Relaxed surfaces of Sr2Fe2O5 (Ima2)

Miller indices refer to the conventional cell with roughly a = 15.6 Å, b = 5.7 Å, c = 5.5 Å. A slab's termination, or an adsorbate's site, needn't be the most stable one. Unless it was free, the lattice is the bulk crystal's, which may come from another functional.

A (110) slab (32 Fe, 80 O and 32 Sr atoms), relaxed in r2SCAN with the first 68 atoms held:
144
Lattice="11.0534 0 0 0 16.47 0 0 0 26.0663" pbc="T T F"
O 3.478 5.304 9.681
O 9.005 5.304 9.681
O 0.715 13.539 9.681
O 6.242 13.539 9.681
Sr 2.733 7.661 9.785
Sr 8.259 7.661 9.785
Sr 5.496 15.896 9.785
Sr 11.023 15.896 9.785
Fe 5.307 5.457 10.099
Fe 10.834 5.457 10.099
O 0.069 7.286 10.137
O 5.596 7.286 10.137
Fe 2.544 13.692 10.099
Fe 8.07 13.692 10.099
O 2.832 15.521 10.137
O 8.359 15.521 10.137
O 1.367 1.588 10.395
O 4.13 1.598 10.422
O 6.894 1.588 10.395
O 9.657 1.598 10.422
O 1.367 9.833 10.422
O 4.13 9.823 10.395
O 6.894 9.833 10.422
O 9.657 9.823 10.395
Sr 2.733 3.575 11.287
Sr 8.259 3.575 11.287
O 0.069 4.088 11.312
O 5.596 4.088 11.312
Sr 5.496 11.81 11.287
Sr 11.023 11.81 11.287
O 2.832 12.323 11.312
O 8.359 12.323 11.312
Fe 5.521 1.96 11.787
Fe 11.047 1.96 11.787
Fe 2.757 10.195 11.787
Fe 8.284 10.195 11.787
Sr 2.733 0.346 12.287
Sr 8.259 0.346 12.287
O 2.832 8.068 12.262
O 8.359 8.068 12.262
Sr 5.496 8.581 12.287
Sr 11.023 8.581 12.287
O 0.069 16.303 12.262
O 5.596 16.303 12.262
O 1.367 2.333 13.179
O 4.13 2.323 13.152
O 6.894 2.333 13.179
O 9.657 2.323 13.152
O 1.367 10.558 13.152
O 4.13 10.568 13.179
O 6.894 10.558 13.152
O 9.657 10.568 13.179
O 2.832 4.869 13.438
O 8.359 4.869 13.438
O 0.069 13.104 13.438
O 5.596 13.104 13.438
Fe 2.544 6.698 13.476
Fe 8.07 6.698 13.476
Fe 5.307 14.933 13.476
Fe 10.834 14.933 13.476
Sr 5.496 4.494 13.789
Sr 11.023 4.494 13.789
Sr 2.733 12.729 13.789
Sr 8.259 12.729 13.789
O 0.715 6.852 13.893
O 6.242 6.852 13.893
O 3.478 15.087 13.893
O 9.005 15.087 13.893
O 8.714 5.925 6.772
O 0.542 14.141 6.788
O 2.825 5.906 6.876
O 5.52 14.149 6.88
Sr 0.37 6.832 7.018
Fe 8.269 7.682 6.985
Fe 0.05 15.892 6.982
Sr 3.116 15.009 7.063
Sr 7.781 15.067 7.114
Sr 5.061 6.791 7.165
O 9.651 0.268 7.71
O 6.851 8.538 7.81
O 9.66 8.596 7.786
O 1.402 0.359 7.876
O 4.027 0.51 8.042
O 6.835 0.49 7.972
O 1.389 8.681 7.959
Fe 8.11 4.743 8.101
O 4.212 8.781 8.057
Fe 10.864 12.993 8.103
O 8.402 2.933 8.227
Fe 2.513 4.675 8.162
Fe 5.301 12.891 8.159
O 2.736 2.867 8.311
O 5.699 11.109 8.289
O 11.034 11.173 8.25
Sr 5.515 2.491 8.432
Sr 11.002 2.513 8.446
O 6.23 4.971 8.441
Sr 2.681 10.703 8.419
O 8.984 13.23 8.423
O 0.658 4.895 8.5
Sr 8.325 10.78 8.45
O 3.451 13.094 8.533
Fe 8.256 1.127 9.006
Fe 0.012 9.332 9.023
Fe 2.751 1.108 9.083
Fe 5.527 9.367 9.082
Fe 8.28 2.815 14.49
Fe 5.51 11.029 14.494
Fe 2.729 2.79 14.566
Fe 11.027 11.05 14.553
O 8.973 7.293 15.043
Sr 5.476 1.415 15.136
Sr 11.045 1.419 15.139
Sr 2.735 9.603 15.121
O 0.721 15.414 15.14
O 6.182 15.509 15.061
O 3.452 7.161 15.153
Sr 8.265 9.69 15.158
O 2.885 0.983 15.349
O 8.263 1.057 15.267
O 5.487 9.217 15.267
O 0.156 9.281 15.343
Fe 10.827 7.494 15.424
Fe 8.037 15.72 15.408
O 9.555 3.407 15.532
Fe 5.329 7.4 15.461
O 6.784 11.638 15.538
Fe 2.6 15.642 15.478
O 1.311 3.42 15.603
O 9.613 11.685 15.591
O 6.928 3.569 15.7
O 4.168 11.747 15.699
O 4.126 3.655 15.864
O 1.362 11.909 15.852
Sr 10.56 13.576 16.45
Sr 2.249 5.317 16.463
Sr 8.647 5.38 16.517
Sr 5.881 13.598 16.532
Fe 5.575 4.509 16.59
Fe 2.83 12.709 16.59
O 11.041 6.217 16.693
O 8.282 14.478 16.697
O 6.053 6.265 16.785
O 3.312 14.464 16.776

A (110) slab with OH added as an adsorbate (32 Fe, 1 H, 81 O and 32 Sr atoms, net moment 1 μB), relaxed in r2SCAN with the first 38 atoms held:
146
Lattice="11.0534 0 0 0 16.47 0 0 0 26.0663" pbc="T T F"
O 8.714 5.925 6.776
O 0.542 14.141 6.792
O 2.825 5.906 6.881
O 5.52 14.149 6.885
Sr 0.37 6.832 7.022
Fe 8.269 7.682 6.99
Fe 0.05 15.892 6.987
Sr 3.116 15.009 7.067
Sr 7.781 15.067 7.119
Sr 5.061 6.791 7.169
O 9.651 0.268 7.715
O 6.851 8.538 7.815
O 9.66 8.596 7.791
O 1.402 0.359 7.88
O 4.027 0.51 8.047
O 6.835 0.49 7.977
O 1.389 8.681 7.964
Fe 8.11 4.743 8.106
O 4.212 8.781 8.062
Fe 10.864 12.993 8.107
O 8.402 2.933 8.231
Fe 2.513 4.675 8.166
Fe 5.301 12.891 8.163
O 2.736 2.867 8.316
O 5.699 11.109 8.294
O 11.034 11.173 8.255
Sr 5.515 2.491 8.437
O 6.23 4.971 8.446
Sr 2.681 10.703 8.424
O 8.984 13.23 8.428
Sr 11.002 2.513 8.451
O 0.658 4.895 8.504
Sr 8.325 10.78 8.455
O 3.451 13.094 8.537
Fe 8.256 1.127 9.011
Fe 0.012 9.332 9.027
Fe 2.751 1.108 9.088
Fe 5.527 9.367 9.086
O 3.493 5.36 9.635
O 6.274 13.621 9.61
O 8.976 5.354 9.658
O 0.673 13.583 9.672
Sr 2.706 7.702 9.888
Sr 5.487 15.938 9.91
Sr 8.231 7.643 10.037
Sr 10.977 15.884 10.041
Fe 5.326 5.425 10.054
Fe 10.806 5.434 10.07
Fe 2.509 13.651 10.063
Fe 8.094 13.673 10.052
O 1.399 1.506 10.345
O 0.137 7.2 10.296
O 5.671 7.186 10.313
O 2.916 15.408 10.312
O 8.443 15.433 10.349
O 4.079 1.613 10.448
O 9.687 1.577 10.404
O 4.204 9.813 10.407
O 6.866 9.78 10.353
O 9.633 9.755 10.386
O 6.906 1.604 10.465
O 1.366 9.86 10.475
O 0.074 3.992 11.211
O 5.6 3.997 11.194
Sr 5.52 11.863 11.229
O 2.836 12.209 11.185
O 8.341 12.205 11.163
Sr 2.727 3.637 11.288
Sr 8.283 3.618 11.252
Sr 11.004 11.832 11.257
Fe 5.517 2.023 11.768
Fe 11.046 2.029 11.792
Fe 2.721 10.247 11.795
Fe 8.324 10.228 11.792
Sr 2.751 0.416 12.318
Sr 8.266 0.394 12.348
Sr 5.495 8.648 12.312
Sr 11.032 8.631 12.321
O 5.575 0.094 12.42
O 2.834 8.294 12.38
O 0.044 0.062 12.456
O 8.286 8.3 12.454
O 1.396 2.404 13.114
O 8.571 5.239 13.071
O 6.801 10.678 13.146
O 9.667 10.652 13.112
O 0.2 13.44 13.106
O 5.747 13.437 13.068
O 9.598 2.423 13.154
O 4.164 2.479 13.189
O 6.961 2.525 13.23
O 2.945 5.157 13.236
O 1.383 10.688 13.197
O 4.168 10.736 13.23
Sr 2.654 12.88 13.49
Fe 5.271 15.1 13.54
Sr 5.44 4.652 13.555
Fe 2.529 6.891 13.561
Fe 8.045 6.864 13.642
Sr 8.223 12.849 13.612
Fe 10.892 15.12 13.644
Sr 11.043 4.6 13.664
O 3.426 15.144 13.928
O 0.694 6.931 13.993
O 6.175 6.94 13.968
O 9.069 15.162 14.15
Fe 8.3 2.95 14.476
Fe 5.502 11.137 14.487
Fe 2.794 2.832 14.572
Fe 11.037 11.111 14.587
Sr 5.538 1.52 15.063
Sr 0.033 1.573 15.121
Sr 8.252 9.827 15.123
O 6.178 15.575 15.138
O 3.352 7.381 15.212
Sr 2.742 9.817 15.153
O 2.905 1.074 15.345
O 8.938 7.349 15.256
O 5.471 9.372 15.347
O 0.731 15.535 15.31
O 8.162 1.217 15.361
O 7.06 4.018 15.402
O 0.094 9.387 15.386
O 1.419 3.604 15.522
O 9.618 3.552 15.479
Fe 5.225 7.55 15.473
Fe 10.819 7.573 15.534
O 6.787 11.843 15.461
O 9.587 11.884 15.465
Fe 2.621 15.727 15.542
O 4.185 12.003 15.571
Fe 8.012 15.858 15.566
O 1.335 12.086 15.755
O 4.304 3.727 15.87
Fe 2.806 12.932 16.419
Sr 2.384 5.455 16.504
Sr 10.438 13.718 16.508
Fe 5.78 4.489 16.697
Sr 5.901 13.705 16.654
Sr 8.837 5.358 16.792
O 5.576 6.3 16.761
O 0.117 6.362 16.838
O 3.385 14.61 16.848
O 8.234 14.698 16.939
O 6.917 4.226 18.233
H 7.055 3.325 18.535

A (110) slab with O added as an adsorbate (32 Fe, 81 O and 32 Sr atoms), relaxed in r2SCAN with the first 38 atoms held:
145
Lattice="11.0534 0 0 0 16.47 0 0 0 26.0663" pbc="T T F"
O 8.714 5.925 6.776
O 0.542 14.141 6.792
O 2.825 5.906 6.881
O 5.52 14.149 6.885
Sr 0.37 6.832 7.022
Fe 8.269 7.682 6.99
Fe 0.05 15.892 6.987
Sr 3.116 15.009 7.067
Sr 7.781 15.067 7.119
Sr 5.061 6.791 7.169
O 9.651 0.268 7.715
O 6.851 8.538 7.815
O 9.66 8.596 7.791
O 1.402 0.359 7.88
O 4.027 0.51 8.047
O 6.835 0.49 7.977
O 1.389 8.681 7.964
Fe 8.11 4.743 8.106
O 4.212 8.781 8.062
Fe 10.864 12.993 8.107
O 8.402 2.933 8.231
Fe 2.513 4.675 8.166
Fe 5.301 12.891 8.163
O 2.736 2.867 8.316
O 5.699 11.109 8.294
O 11.034 11.173 8.255
Sr 5.515 2.491 8.437
O 6.23 4.971 8.446
Sr 2.681 10.703 8.424
O 8.984 13.23 8.428
Sr 11.002 2.513 8.451
O 0.658 4.895 8.504
Sr 8.325 10.78 8.455
O 3.451 13.094 8.537
Fe 8.256 1.127 9.011
Fe 0.012 9.332 9.027
Fe 2.751 1.108 9.088
Fe 5.527 9.367 9.086
O 3.498 5.36 9.634
O 6.271 13.619 9.613
O 8.976 5.35 9.661
O 0.672 13.582 9.674
Sr 2.703 7.701 9.874
Sr 5.488 15.936 9.902
Sr 8.233 7.641 10.048
Sr 10.978 15.883 10.036
Fe 5.331 5.419 10.059
Fe 10.807 5.436 10.071
Fe 2.51 13.649 10.062
Fe 8.092 13.673 10.053
O 1.401 1.51 10.343
O 0.126 7.206 10.278
O 5.683 7.174 10.333
O 2.913 15.411 10.297
O 8.442 15.436 10.338
O 4.081 1.615 10.449
O 9.69 1.577 10.402
O 4.211 9.81 10.406
O 6.865 9.774 10.358
O 9.626 9.755 10.389
O 6.911 1.607 10.468
O 1.365 9.869 10.465
O 0.079 3.996 11.216
O 5.605 3.993 11.201
Sr 5.522 11.86 11.238
O 2.846 12.21 11.183
O 8.332 12.208 11.168
Sr 2.736 3.639 11.276
Sr 8.283 3.618 11.261
Sr 10.998 11.833 11.256
Fe 5.521 2.013 11.774
Fe 11.04 2.025 11.787
Fe 2.72 10.241 11.793
Fe 8.314 10.224 11.799
Sr 2.756 0.402 12.304
Sr 8.262 0.388 12.343
O 2.823 8.283 12.334
Sr 5.491 8.631 12.327
Sr 11.024 8.644 12.308
O 0.058 0.054 12.448
O 5.577 0.082 12.396
O 8.28 8.286 12.479
O 1.403 2.397 13.106
O 9.611 2.409 13.147
O 8.551 5.22 13.097
O 9.66 10.658 13.109
O 0.195 13.431 13.116
O 5.744 13.435 13.086
O 4.182 2.477 13.197
O 1.382 10.692 13.186
O 4.165 10.722 13.236
O 6.797 10.665 13.155
O 6.968 2.52 13.256
O 2.953 5.141 13.253
Fe 2.501 6.886 13.515
Sr 2.662 12.878 13.486
Fe 5.275 15.109 13.541
Sr 5.459 4.647 13.568
Sr 8.218 12.844 13.623
Fe 10.891 15.117 13.642
Sr 0.002 4.597 13.679
Fe 8.052 6.851 13.683
O 0.665 6.93 13.927
O 3.427 15.144 13.919
O 6.182 6.94 14.042
O 9.064 15.168 14.133
Fe 2.769 2.818 14.501
Fe 8.319 2.932 14.486
Fe 5.498 11.128 14.498
Fe 11.033 11.121 14.575
Sr 0.06 1.562 15.142
Sr 5.537 1.554 15.133
O 3.301 7.441 15.134
Sr 8.263 9.811 15.13
O 6.18 15.594 15.137
Sr 2.722 9.843 15.17
O 2.902 1.079 15.327
O 8.967 7.324 15.286
O 0.731 15.533 15.308
O 8.178 1.224 15.364
O 7.077 4.06 15.42
O 0.097 9.39 15.359
O 5.445 9.37 15.377
O 9.655 3.517 15.473
O 1.479 3.612 15.522
Fe 5.155 7.556 15.488
Fe 10.858 7.567 15.514
O 6.786 11.826 15.471
O 9.586 11.88 15.468
Fe 2.624 15.73 15.532
O 4.184 12.014 15.57
Fe 8.017 15.861 15.556
O 1.334 12.094 15.752
O 4.448 3.731 15.94
Fe 2.805 12.946 16.414
Sr 2.544 5.461 16.506
Sr 10.445 13.71 16.516
Sr 5.904 13.708 16.647
Fe 5.866 4.588 16.705
Sr 8.974 5.314 16.84
O 5.163 6.244 16.791
O 0.236 6.376 16.801
O 3.392 14.62 16.839
O 8.238 14.687 16.913
O 6.923 4.613 18.015

A (110) slab with O2H added as an adsorbate (32 Fe, 1 H, 82 O and 32 Sr atoms, net moment 1 μB), relaxed in r2SCAN with the first 38 atoms held:
147
Lattice="11.0534 0 0 0 16.47 0 0 0 26.0663" pbc="T T F"
O 8.714 5.925 6.776
O 0.542 14.141 6.792
O 2.825 5.906 6.881
O 5.52 14.149 6.885
Sr 0.37 6.832 7.022
Fe 8.269 7.682 6.99
Fe 0.05 15.892 6.987
Sr 3.116 15.009 7.067
Sr 7.781 15.067 7.119
Sr 5.061 6.791 7.169
O 9.651 0.268 7.715
O 6.851 8.538 7.815
O 9.66 8.596 7.791
O 1.402 0.359 7.88
O 4.027 0.51 8.047
O 6.835 0.49 7.977
O 1.389 8.681 7.964
Fe 8.11 4.743 8.106
O 4.212 8.781 8.062
Fe 10.864 12.993 8.107
O 8.402 2.933 8.231
Fe 2.513 4.675 8.166
Fe 5.301 12.891 8.163
O 2.736 2.867 8.316
O 5.699 11.109 8.294
O 11.034 11.173 8.255
Sr 5.515 2.491 8.437
O 6.23 4.971 8.446
Sr 2.681 10.703 8.424
O 8.984 13.23 8.428
Sr 11.002 2.513 8.451
O 0.658 4.895 8.504
Sr 8.325 10.78 8.455
O 3.451 13.094 8.537
Fe 8.256 1.127 9.011
Fe 0.012 9.332 9.027
Fe 2.751 1.108 9.088
Fe 5.527 9.367 9.086
O 3.51 5.375 9.603
O 6.276 13.622 9.613
O 8.96 5.346 9.678
O 0.672 13.577 9.672
Sr 2.709 7.698 9.929
Sr 5.472 15.936 9.9
Sr 8.228 7.649 10.009
Fe 5.329 5.424 10.053
Fe 10.798 5.427 10.068
Fe 2.507 13.648 10.062
Fe 8.099 13.669 10.056
Sr 10.989 15.879 10.051
O 1.398 1.517 10.344
O 0.145 7.183 10.33
O 5.675 7.185 10.318
O 6.866 9.787 10.349
O 2.905 15.405 10.31
O 4.076 1.599 10.439
O 9.683 1.57 10.39
O 4.199 9.808 10.414
O 9.64 9.756 10.381
O 8.464 15.418 10.381
O 6.917 1.584 10.468
O 1.37 9.849 10.49
Sr 2.724 3.637 11.218
O 0.049 3.986 11.216
O 5.592 3.962 11.157
Sr 5.522 11.867 11.231
O 2.842 12.213 11.187
O 8.338 12.196 11.165
Sr 8.265 3.603 11.283
Sr 11.008 11.834 11.264
Fe 5.553 2.006 11.787
Fe 10.995 2.03 11.786
Fe 8.336 10.223 11.782
Fe 2.719 10.266 11.806
Sr 2.743 0.424 12.303
Sr 11.049 8.623 12.348
Sr 5.481 8.665 12.303
O 5.548 0.071 12.393
Sr 8.261 0.388 12.376
O 8.289 8.282 12.395
O 0.096 0.093 12.463
O 2.828 8.345 12.485
O 3.061 5.274 12.973
O 9.643 2.4 13.11
O 9.669 10.636 13.112
O 5.713 13.421 13.113
O 0.237 13.478 13.073
O 1.463 2.49 13.156
O 4.078 2.474 13.201
O 6.86 2.488 13.237
O 8.362 5.157 13.212
O 1.383 10.718 13.199
O 6.805 10.673 13.153
O 4.175 10.764 13.227
Sr 5.482 4.66 13.492
Sr 2.669 12.902 13.494
Fe 5.26 15.108 13.547
Fe 2.573 6.873 13.62
Fe 8.004 6.892 13.595
Sr 8.228 12.84 13.609
Fe 10.905 15.143 13.641
Sr 10.927 4.615 13.661
O 6.149 6.964 13.929
O 3.418 15.183 13.944
O 0.73 6.892 14.045
O 9.075 15.129 14.124
Fe 2.756 2.921 14.46
Fe 5.503 11.158 14.481
Fe 8.244 2.884 14.616
Fe 0.01 11.113 14.598
Sr 5.468 1.544 15.115
Sr 11.032 1.606 15.141
Sr 2.775 9.775 15.124
Sr 8.255 9.854 15.129
O 6.177 15.606 15.134
O 8.952 7.407 15.155
O 2.876 1.145 15.345
O 3.404 7.274 15.317
O 5.459 9.361 15.335
O 0.719 15.567 15.316
O 8.299 1.146 15.366
O 1.449 3.605 15.416
O 0.135 9.386 15.383
O 9.647 3.669 15.535
O 4.064 3.9 15.482
Fe 5.279 7.535 15.493
Fe 10.818 7.584 15.541
O 6.789 11.85 15.466
O 9.602 11.886 15.456
Fe 2.602 15.788 15.542
O 4.187 11.993 15.587
Fe 8.022 15.814 15.555
O 1.336 12.102 15.754
O 6.812 3.656 15.895
Fe 2.811 12.942 16.418
Sr 10.448 13.721 16.504
Fe 5.39 4.576 16.623
Sr 8.648 5.458 16.621
Sr 5.893 13.714 16.642
Sr 2.215 5.422 16.708
O 6.014 6.306 16.678
O 3.357 14.638 16.828
O 11.03 6.403 16.894
O 8.226 14.647 16.927
O 4.296 4.771 18.231
O 3.318 3.683 18.426
H 3.324 3.628 19.39

A (110) slab with O2H added as an adsorbate (32 Fe, 1 H, 82 O and 32 Sr atoms, net moment 1 μB), relaxed in r2SCAN with the first 38 atoms held:
147
Lattice="11.0534 0 0 0 16.47 0 0 0 26.0663" pbc="T T F"
O 8.714 5.925 6.776
O 0.542 14.141 6.792
O 2.825 5.906 6.881
O 5.52 14.149 6.885
Sr 0.37 6.832 7.022
Fe 8.269 7.682 6.99
Fe 0.05 15.892 6.987
Sr 3.116 15.009 7.067
Sr 7.781 15.067 7.119
Sr 5.061 6.791 7.169
O 9.651 0.268 7.715
O 6.851 8.538 7.815
O 9.66 8.596 7.791
O 1.402 0.359 7.88
O 4.027 0.51 8.047
O 6.835 0.49 7.977
O 1.389 8.681 7.964
Fe 8.11 4.743 8.106
O 4.212 8.781 8.062
Fe 10.864 12.993 8.107
O 8.402 2.933 8.231
Fe 2.513 4.675 8.166
Fe 5.301 12.891 8.163
O 2.736 2.867 8.316
O 5.699 11.109 8.294
O 11.034 11.173 8.255
Sr 5.515 2.491 8.437
O 6.23 4.971 8.446
Sr 2.681 10.703 8.424
O 8.984 13.23 8.428
Sr 11.002 2.513 8.451
O 0.658 4.895 8.504
Sr 8.325 10.78 8.455
O 3.451 13.094 8.537
Fe 8.256 1.127 9.011
Fe 0.012 9.332 9.027
Fe 2.751 1.108 9.088
Fe 5.527 9.367 9.086
O 3.498 5.364 9.625
O 6.271 13.618 9.617
O 8.969 5.359 9.662
O 0.671 13.579 9.674
Sr 2.709 7.701 9.915
Sr 5.483 15.937 9.897
Sr 8.224 7.649 10.021
Sr 10.977 15.882 10.039
Fe 5.325 5.424 10.055
Fe 10.802 5.433 10.066
Fe 2.507 13.652 10.062
Fe 8.095 13.671 10.051
O 1.394 1.505 10.338
O 0.15 7.187 10.337
O 5.665 7.189 10.316
O 2.909 15.408 10.308
O 8.447 15.428 10.347
O 4.074 1.604 10.445
O 9.683 1.572 10.401
O 4.201 9.812 10.416
O 6.865 9.786 10.351
O 9.639 9.754 10.385
O 6.903 1.597 10.463
O 1.369 9.854 10.486
Sr 8.266 3.606 11.238
O 0.056 3.983 11.197
O 5.595 3.98 11.176
Sr 5.522 11.868 11.239
O 2.838 12.217 11.192
O 8.343 12.207 11.168
Sr 2.726 3.627 11.265
Sr 11.008 11.832 11.266
Fe 5.513 2.002 11.783
Fe 11.041 2.027 11.791
Fe 8.333 10.228 11.788
Fe 2.722 10.265 11.799
Sr 2.745 0.419 12.314
Sr 8.262 0.387 12.344
Sr 5.493 8.658 12.319
O 5.57 0.064 12.385
O 2.832 8.323 12.443
O 8.28 8.292 12.418
Sr 11.049 8.627 12.352
O 0.036 0.067 12.452
O 1.391 2.41 13.107
O 9.586 2.434 13.142
O 2.967 5.201 13.115
O 8.486 5.194 13.113
O 9.67 10.643 13.114
O 6.808 10.683 13.149
O 0.214 13.447 13.109
O 5.709 13.417 13.133
O 4.159 2.46 13.199
O 6.943 2.494 13.229
O 1.387 10.702 13.204
O 4.174 10.75 13.232
Sr 5.432 4.646 13.524
Sr 2.668 12.893 13.502
Fe 5.264 15.113 13.548
Sr 11.003 4.608 13.627
Fe 2.57 6.887 13.601
Fe 8.02 6.869 13.599
Sr 8.228 12.848 13.614
Fe 10.895 15.127 13.642
O 6.162 6.93 13.946
O 3.42 15.172 13.942
O 0.741 6.903 14.088
O 9.069 15.148 14.134
Fe 8.28 2.941 14.468
Fe 5.507 11.155 14.486
Fe 2.77 2.848 14.574
Fe -0.001 11.12 14.597
Sr 5.542 1.564 15.143
Sr 11.031 1.585 15.13
Sr 2.77 9.785 15.131
Sr 8.248 9.844 15.126
O 6.179 15.618 15.135
O 8.926 7.388 15.187
O 8.238 1.204 15.331
O 3.413 7.316 15.278
O 5.491 9.352 15.327
O 0.727 15.559 15.308
O 2.914 1.111 15.393
O 0.102 9.392 15.39
O 1.338 3.61 15.479
O 9.569 3.609 15.451
O 6.964 3.866 15.488
Fe 5.291 7.526 15.507
O 6.79 11.85 15.468
O 9.594 11.892 15.46
Fe 10.783 7.593 15.557
O 4.188 11.975 15.595
Fe 2.616 15.759 15.554
Fe 8.022 15.858 15.552
O 4.151 3.884 15.75
O 1.335 12.09 15.761
Fe 2.813 12.921 16.428
Sr 2.185 5.47 16.504
Sr 10.445 13.727 16.504
Fe 5.631 4.503 16.65
Sr 5.898 13.726 16.638
Sr 8.684 5.432 16.703
O 5.909 6.316 16.772
O 3.371 14.61 16.838
O 11.023 6.399 16.901
O 8.234 14.689 16.916
O 5.988 3.61 18.301
O 7.335 4.095 18.654
H 7.194 4.302 19.585

A (110) slab with O2H added as an adsorbate (32 Fe, 1 H, 82 O and 32 Sr atoms, net moment 1 μB), relaxed in r2SCAN with the first 38 atoms held:
147
Lattice="11.0534 0 0 0 16.47 0 0 0 26.0663" pbc="T T F"
O 8.714 5.925 6.776
O 0.542 14.141 6.792
O 2.825 5.906 6.881
O 5.52 14.149 6.885
Sr 0.37 6.832 7.022
Fe 8.269 7.682 6.99
Fe 0.05 15.892 6.987
Sr 3.116 15.009 7.067
Sr 7.781 15.067 7.119
Sr 5.061 6.791 7.169
O 9.651 0.268 7.715
O 6.851 8.538 7.815
O 9.66 8.596 7.791
O 1.402 0.359 7.88
O 4.027 0.51 8.047
O 6.835 0.49 7.977
O 1.389 8.681 7.964
Fe 8.11 4.743 8.106
O 4.212 8.781 8.062
Fe 10.864 12.993 8.107
O 8.402 2.933 8.231
Fe 2.513 4.675 8.166
Fe 5.301 12.891 8.163
O 2.736 2.867 8.316
O 5.699 11.109 8.294
O 11.034 11.173 8.255
Sr 5.515 2.491 8.437
O 6.23 4.971 8.446
Sr 2.681 10.703 8.424
O 8.984 13.23 8.428
Sr 11.002 2.513 8.451
O 0.658 4.895 8.504
Sr 8.325 10.78 8.455
O 3.451 13.094 8.537
Fe 8.256 1.127 9.011
Fe 0.012 9.332 9.027
Fe 2.751 1.108 9.088
Fe 5.527 9.367 9.086
O 3.497 5.365 9.627
O 6.274 13.617 9.613
O 8.976 5.358 9.654
O 0.672 13.579 9.674
Sr 2.709 7.703 9.912
Sr 5.481 15.934 9.895
Sr 8.229 7.646 10.04
Sr 10.979 15.882 10.035
Fe 5.327 5.423 10.053
Fe 10.805 5.432 10.07
Fe 2.509 13.651 10.062
Fe 8.096 13.671 10.051
O 1.395 1.504 10.34
O 0.149 7.19 10.328
O 5.673 7.181 10.333
O 2.907 15.409 10.307
O 8.448 15.431 10.338
O 4.073 1.605 10.442
O 9.683 1.572 10.404
O 4.205 9.814 10.415
O 6.867 9.786 10.352
O 9.64 9.757 10.39
O 6.904 1.597 10.461
O 1.372 9.858 10.486
Sr 8.275 3.61 11.231
O 0.063 3.976 11.194
O 5.602 3.976 11.169
Sr 5.525 11.873 11.244
O 2.84 12.219 11.195
O 8.347 12.213 11.173
Sr 2.72 3.624 11.258
Sr 11.009 11.836 11.268
Fe 5.513 2 11.78
Fe 11.046 2.022 11.789
Fe 8.333 10.237 11.794
Fe 2.727 10.263 11.8
Sr 2.748 0.417 12.316
Sr 8.258 0.389 12.326
Sr 11.045 8.632 12.343
Sr 5.502 8.661 12.326
O 0.045 0.067 12.444
O 5.567 0.071 12.378
O 2.844 8.319 12.434
O 8.277 8.313 12.445
O 8.59 5.255 13.021
O 1.39 2.409 13.108
O 2.929 5.186 13.141
O 9.676 10.652 13.118
O 5.745 13.445 13.106
O 0.192 13.456 13.118
O 9.586 2.421 13.163
O 4.158 2.469 13.187
O 6.955 2.482 13.241
O 1.391 10.702 13.205
O 6.811 10.696 13.153
O 4.179 10.756 13.234
Sr 5.396 4.661 13.5
Sr 2.659 12.896 13.502
Fe 5.274 15.124 13.548
Sr 11.041 4.618 13.629
Fe 2.563 6.894 13.596
Fe 8.041 6.866 13.61
Sr 8.236 12.869 13.623
Fe 10.89 15.142 13.649
O 3.428 15.167 13.94
O 6.179 6.928 13.96
O 0.736 6.932 14.058
O 9.065 15.21 14.146
Fe 8.291 2.983 14.446
Fe 5.513 11.155 14.492
Fe 2.783 2.849 14.566
Fe -0.001 11.123 14.6
Sr 0.001 1.604 15.14
Sr 2.771 9.792 15.136
Sr 8.258 9.845 15.124
O 6.189 15.631 15.133
Sr 5.518 1.569 15.18
O 8.942 7.37 15.213
O 7.04 4.068 15.316
O 3.42 7.318 15.265
O 5.495 9.357 15.332
O 0.73 15.562 15.311
O 2.906 1.107 15.375
O 0.107 9.398 15.4
O 8.199 1.28 15.481
O 1.38 3.619 15.497
O 9.588 3.619 15.46
Fe 5.297 7.53 15.51
O 6.795 11.857 15.471
O 9.599 11.899 15.468
Fe 10.808 7.593 15.554
O 4.195 11.987 15.588
Fe 2.619 15.755 15.551
Fe 8.021 15.898 15.576
O 4.234 3.852 15.769
O 1.343 12.095 15.758
Fe 2.82 12.929 16.425
Sr 2.269 5.458 16.526
Sr 10.452 13.732 16.517
Fe 5.75 4.518 16.607
Sr 5.908 13.741 16.644
Sr 8.757 5.427 16.742
O 5.859 6.332 16.812
O 3.38 14.616 16.838
O 0.029 6.387 16.882
O 8.242 14.699 16.913
H 7.521 2.196 17.067
O 6.709 2.301 17.613
O 6.734 3.709 18.039
